Relaxed surfaces of CuZn (Pm-3m)

Miller indices refer to the conventional cell with roughly a = 2.9 Å. A slab's termination, or an adsorbate's site, needn't be the most stable one. Unless it was free, the lattice is the bulk crystal's, which may come from another functional.

A (110) slab with S added as an adsorbate (Cu8SZn8), relaxed in RPBE with the first 8 atoms held:
17
Lattice="3.0011 4.2441 0 -3.0011 4.2441 0 0 0 20.5062" pbc="T T F"
Zn -1.501 4.244 5.636
Zn 1.501 4.244 5.636
Cu 0 2.122 5.952
Cu 0 6.366 5.952
Cu 0 0 7.795
Cu 0 4.244 7.795
Zn -1.501 2.122 8.056
Zn 1.501 2.122 8.056
Zn -1.501 4.244 9.99
Zn 1.501 4.244 9.951
Cu 0 2.122 10.256
Cu 0 6.366 10.256
Cu 0.213 4.244 12.141
Cu 2.788 4.244 12.141
Zn -1.501 2.237 12.397
Zn -1.501 6.251 12.397
S -1.501 4.244 13.768

A (110) slab with S added as an adsorbate (Cu8SZn8), relaxed in RPBE with the first 8 atoms held:
17
Lattice="3.0011 4.2441 0 -3.0011 4.2441 0 0 0 20.5062" pbc="T T F"
Zn -1.501 4.244 5.636
Zn 1.501 4.244 5.636
Cu 0 2.122 5.952
Cu 0 6.366 5.952
Cu 0 0 7.795
Cu 0 4.244 7.795
Zn -1.501 2.122 8.056
Zn 1.501 2.122 8.056
Zn -1.539 4.265 9.943
Zn 1.535 4.276 9.912
Cu 0.004 2.155 10.271
Cu -0.014 6.4 10.382
Cu 0.033 4.187 11.925
Cu 2.955 4.238 12.095
Zn -1.361 6.33 12.534
Zn 1.356 6.388 12.522
S -0.019 1.393 13.966
